Relaxed structures: P4/nmm NdOCl(001) on Cmcm Ta3N5(001)

5 cells of NdOCl(001) on 4 of Ta3N5(001), with [100] along [100]; the film is strained by +1.6% and −3.9% in the plane and +1.6% along its normal. The learned potential PET-MAD placed the film on the substrate, for up to three pairs of terminations. DFT then relaxed up to 6 Å on each side of the interface, with the rest of the substrate held and the rest of the film rigid, and the same atoms of each slab alone.

The interface (30 Cl, 100 N, 30 Nd, 30 O and 60 Ta atoms), relaxed in r2SCAN+rVV10:
250
Lattice="3.874 0 0 0 20.4808 0 0 0 60.48" pbc="T T F"
N 1.934 2.02 7.135
N 3.871 7.14 7.135
N 1.934 12.26 7.135
N 3.871 17.38 7.135
Ta 3.871 1.461 7.401
Ta 1.934 6.581 7.401
Ta 3.871 11.702 7.401
Ta 1.934 16.822 7.401
N 1.935 4.817 7.858
N 3.872 9.937 7.858
N 1.935 15.057 7.858
N 3.872 20.177 7.858
Ta 1.936 3.241 8.961
Ta 3.873 8.361 8.961
Ta 1.936 13.481 8.961
Ta 3.873 18.601 8.961
N 3.873 2.507 9.071
N 1.936 7.627 9.071
N 3.873 12.748 9.071
N 1.936 17.868 9.071
N 1.939 4.658 10.469
N 0.002 9.778 10.469
N 1.939 14.898 10.469
N 0.002 20.018 10.469
N 1.937 1.987 10.872
N 3.873 7.107 10.872
N 1.937 12.227 10.872
N 3.873 17.347 10.872
Ta 0.002 1.381 11.07
Ta 1.94 6.501 11.07
Ta 0.002 11.621 11.07
Ta 1.94 16.741 11.07
Ta 1.937 3.752 12.283
Ta 0 8.872 12.283
Ta 1.937 13.992 12.283
Ta 0 19.112 12.283
N 0 3.158 12.423
N 1.937 8.278 12.423
N 0 13.398 12.423
N 1.937 18.518 12.423
N 0 0.482 12.89
N 1.937 5.602 12.89
N 0 10.722 12.89
N 1.937 15.842 12.89
Ta 0 2.016 14.234
N 1.937 2.694 14.234
Ta 1.937 7.136 14.234
N 0 7.814 14.234
Ta 0 12.257 14.234
N 1.937 12.934 14.234
Ta 1.937 17.377 14.234
N 0 18.054 14.234
N 0 0.482 15.578
N 1.937 5.602 15.578
N 0 10.722 15.578
N 1.937 15.842 15.578
N 0 3.158 16.045
N 1.937 8.278 16.045
N 0 13.398 16.045
N 1.937 18.518 16.045
Ta 1.937 3.752 16.185
Ta 0 8.872 16.185
Ta 1.937 13.992 16.185
Ta 0 19.112 16.185
Ta 0 1.369 17.419
Ta 1.937 6.489 17.419
Ta 0 11.609 17.419
Ta 1.937 16.729 17.419
N 1.937 1.963 17.559
N 0 7.083 17.559
N 1.937 12.203 17.559
N 0 17.323 17.559
N 1.937 4.639 18.026
N 0 9.759 18.026
N 1.937 14.879 18.026
N 0 19.999 18.026
N 0 2.426 19.37
Ta 1.937 3.104 19.37
N 1.937 7.547 19.37
Ta 0 8.224 19.37
N 0 12.667 19.37
Ta 1.937 13.344 19.37
N 1.937 17.787 19.37
Ta 0 18.464 19.37
N 1.937 4.639 20.714
N 0 9.759 20.714
N 1.937 14.879 20.714
N 0 19.999 20.714
N 1.937 1.963 21.181
N 0 7.083 21.181
N 1.937 12.203 21.181
N 0 17.323 21.181
Ta 0 1.369 21.321
Ta 1.937 6.489 21.321
Ta 0 11.609 21.321
Ta 1.937 16.729 21.321
Ta 1.937 3.752 22.555
Ta 0 8.872 22.555
Ta 1.937 13.992 22.555
Ta 0 19.112 22.555
N 0 3.158 22.695
N 1.937 8.278 22.695
N 0 13.398 22.695
N 1.937 18.518 22.695
N 0 0.482 23.162
N 1.937 5.602 23.162
N 0 10.722 23.162
N 1.937 15.842 23.162
Ta 0 2.016 24.506
N 1.937 2.694 24.506
Ta 1.937 7.136 24.506
N 0 7.814 24.506
Ta 0 12.257 24.506
N 1.937 12.934 24.506
Ta 1.937 17.377 24.506
N 0 18.054 24.506
N 0 0.482 25.85
N 1.937 5.602 25.85
N 0 10.722 25.85
N 1.937 15.842 25.85
N 0 3.158 26.317
N 1.937 8.278 26.317
N 0 13.398 26.317
N 1.937 18.518 26.317
Ta 1.937 3.752 26.457
Ta 0 8.872 26.457
Ta 1.937 13.992 26.457
Ta 0 19.112 26.457
Ta 3.862 1.39 27.66
Ta 1.956 6.518 27.659
Ta 3.859 11.633 27.662
Ta 1.946 16.745 27.665
N 1.917 1.975 27.864
N 0.026 7.096 27.854
N 1.915 12.218 27.866
N 0.016 17.339 27.881
N 1.92 4.66 28.276
N 0.022 9.778 28.264
N 1.913 14.89 28.265
N 0.021 20.012 28.281
N 2.008 7.609 29.646
N 3.816 2.51 29.653
Ta 1.881 3.263 29.746
Ta 0.069 8.356 29.729
N 3.812 12.71 29.689
Ta 1.876 13.466 29.748
N 1.989 17.863 29.712
Ta 0.052 18.632 29.775
N 3.866 9.9 30.907
N 1.949 15.018 30.873
N 1.972 4.777 30.974
N 3.843 20.148 30.96
Ta 3.793 1.468 31.33
Ta 2.023 6.572 31.346
Ta 3.8 11.661 31.38
Ta 2.01 16.777 31.357
N 1.841 1.984 31.49
N 0.113 7.139 31.498
N 1.836 12.254 31.604
N 0.091 17.313 31.627
Cl 3.29 2.572 34.001
Cl 2.56 6.671 34.031
Cl 3.183 10.847 34.012
Cl 2.83 15.074 34.008
Cl 2.827 19.124 34.09
Nd 0.984 8.82 35.438
Nd 1.024 12.963 35.368
Nd 0.948 17.044 35.396
Nd 1.018 0.571 35.464
Nd 0.973 4.665 35.461
O 1.027 2.652 36.641
O 0.95 6.761 36.615
O 2.923 8.816 36.644
O 1.024 10.88 36.582
O 2.946 12.925 36.606
O 0.976 14.967 36.586
O 2.945 0.613 36.706
O 2.918 4.7 36.668
O 2.9 17.012 36.66
O 0.973 19.039 36.655
Nd 2.952 10.896 37.818
Nd 2.917 14.976 37.813
Nd 2.952 2.639 37.875
Nd 2.9 6.76 37.853
Nd 2.915 19.033 37.87
Cl 0.99 0.62 39.191
Cl 0.99 4.716 39.191
Cl 0.99 8.812 39.191
Cl 0.99 12.908 39.191
Cl 0.99 17.004 39.191
Cl 2.928 2.668 40.937
Cl 2.928 6.764 40.937
Cl 2.928 10.86 40.937
Cl 2.928 14.956 40.937
Cl 2.928 19.052 40.937
Nd 0.99 0.62 42.286
Nd 0.99 4.716 42.286
Nd 0.99 8.813 42.286
Nd 0.99 12.909 42.286
Nd 0.99 17.005 42.286
O 2.927 0.62 43.526
O 0.99 2.668 43.473
O 2.927 4.716 43.526
O 0.99 6.765 43.473
O 2.927 8.813 43.526
O 0.99 10.861 43.473
O 2.927 12.909 43.526
O 0.99 14.957 43.473
O 2.927 17.005 43.526
O 0.99 19.053 43.473
Nd 2.927 2.668 44.712
Nd 2.927 6.764 44.712
Nd 2.927 10.861 44.712
Nd 2.927 14.957 44.712
Nd 2.927 19.053 44.712
Cl 0.99 0.62 46.062
Cl 0.99 4.716 46.062
Cl 0.99 8.812 46.062
Cl 0.99 12.908 46.062
Cl 0.99 17.004 46.062
Cl 2.928 2.668 47.808
Cl 2.928 6.764 47.808
Cl 2.928 10.86 47.808
Cl 2.928 14.956 47.808
Cl 2.928 19.052 47.808
Nd 0.99 0.621 49.211
Nd 0.99 4.718 49.211
Nd 0.99 8.814 49.211
Nd 0.99 12.91 49.211
Nd 0.99 17.006 49.211
O 2.933 0.621 50.492
O 0.994 2.668 50.453
O 2.933 4.717 50.492
O 0.994 6.764 50.453
O 2.933 8.813 50.492
O 0.994 10.861 50.453
O 2.933 12.909 50.492
O 0.994 14.957 50.453
O 2.933 17.006 50.492
O 0.994 19.053 50.453
Nd 2.931 2.666 51.739
Nd 2.931 6.762 51.739
Nd 2.931 10.858 51.739
Nd 2.931 14.954 51.739
Nd 2.931 19.05 51.739
Cl 0.991 0.62 53.194
Cl 0.991 4.716 53.194
Cl 0.991 8.812 53.194
Cl 0.991 12.908 53.194
Cl 0.991 17.004 53.194

The strained slab of P4/nmm NdOCl(001) alone (30 Cl, 30 Nd and 30 O atoms), relaxed in r2SCAN+rVV10:
90
Lattice="3.874 0 0 0 20.4808 0 0 0 33.6" pbc="T T F"
Cl 2.928 2.674 7.292
Cl 2.928 6.771 7.292
Cl 2.928 10.867 7.292
Cl 2.928 14.963 7.292
Cl 2.928 19.059 7.292
Nd 0.991 0.626 8.723
Nd 0.991 4.722 8.723
Nd 0.991 8.818 8.723
Nd 0.991 12.915 8.723
Nd 0.991 17.011 8.723
O 0.991 2.674 9.905
O 0.991 6.77 9.905
O 0.991 10.867 9.905
O 0.991 14.963 9.905
O 0.991 19.059 9.905
O 2.928 0.626 9.957
O 2.928 4.722 9.957
O 2.928 8.818 9.957
O 2.928 12.915 9.957
O 2.928 17.011 9.957
Nd 2.928 2.674 11.14
Nd 2.928 6.77 11.14
Nd 2.928 10.867 11.14
Nd 2.928 14.963 11.14
Nd 2.928 19.059 11.14
Cl 0.99 0.626 12.491
Cl 0.99 4.722 12.491
Cl 0.99 8.818 12.491
Cl 0.99 12.914 12.491
Cl 0.99 17.011 12.491
Cl 2.928 2.674 14.237
Cl 2.928 6.77 14.237
Cl 2.928 10.866 14.237
Cl 2.928 14.963 14.237
Cl 2.928 19.059 14.237
Nd 0.99 0.626 15.585
Nd 0.99 4.723 15.585
Nd 0.99 8.819 15.585
Nd 0.99 12.915 15.585
Nd 0.99 17.011 15.585
O 2.927 0.626 16.825
O 0.99 2.675 16.772
O 2.927 4.723 16.825
O 0.99 6.771 16.772
O 2.927 8.819 16.825
O 0.99 10.867 16.772
O 2.927 12.915 16.825
O 0.99 14.963 16.772
O 2.927 17.011 16.825
O 0.99 19.059 16.772
Nd 2.927 2.674 18.011
Nd 2.927 6.771 18.011
Nd 2.927 10.867 18.011
Nd 2.927 14.963 18.011
Nd 2.927 19.059 18.011
Cl 0.99 0.626 19.361
Cl 0.99 4.722 19.361
Cl 0.99 8.818 19.361
Cl 0.99 12.914 19.361
Cl 0.99 17.011 19.361
Cl 2.928 2.674 21.107
Cl 2.928 6.77 21.107
Cl 2.928 10.866 21.107
Cl 2.928 14.963 21.107
Cl 2.928 19.059 21.107
Nd 0.99 0.628 22.511
Nd 0.99 4.724 22.511
Nd 0.99 8.82 22.511
Nd 0.99 12.916 22.511
Nd 0.99 17.012 22.511
O 2.933 0.627 23.792
O 0.994 2.675 23.753
O 2.933 4.723 23.792
O 0.994 6.771 23.753
O 2.933 8.819 23.792
O 0.994 10.867 23.753
O 2.933 12.916 23.792
O 0.994 14.963 23.753
O 2.933 17.012 23.792
O 0.994 19.059 23.753
Nd 2.931 2.672 25.038
Nd 2.931 6.768 25.038
Nd 2.931 10.864 25.038
Nd 2.931 14.96 25.038
Nd 2.931 19.056 25.038
Cl 0.991 0.626 26.494
Cl 0.991 4.722 26.494
Cl 0.991 8.818 26.494
Cl 0.991 12.914 26.494
Cl 0.991 17.01 26.494
